Relaxed surfaces of VPdAu (Imm2)

Miller indices refer to the conventional cell with roughly a = 2.8 Å, b = 3.9 Å, c = 8.4 Å. A slab's termination, or an adsorbate's site, needn't be the most stable one. Unless it was free, the lattice is the bulk crystal's, which may come from another functional.

A (110) slab (6 Au, 6 Pd and 6 V atoms), relaxed in r2SCAN:
18
Lattice="4.7491 0 0 -2.3746 4.2266 0 0 0 26.1259" pbc="T T F"
Au 0.391 1.407 7.186
V 2.777 0 7.33
Pd 2.77 2.879 7.323
V 2.261 4.225 9.546
Au 2.254 1.395 9.603
Pd -0.109 2.872 9.594
Au -0.573 1.39 11.904
Pd 1.802 2.878 11.903
V -0.576 4.215 11.901
Au 1.276 1.39 14.222
Pd -1.098 2.878 14.223
V 1.279 4.215 14.225
Au 3.198 1.395 16.523
Pd 0.812 2.872 16.532
V -1.557 4.225 16.58
V 2.675 0.001 18.796
Pd 2.683 2.879 18.803
Au 0.313 1.407 18.94
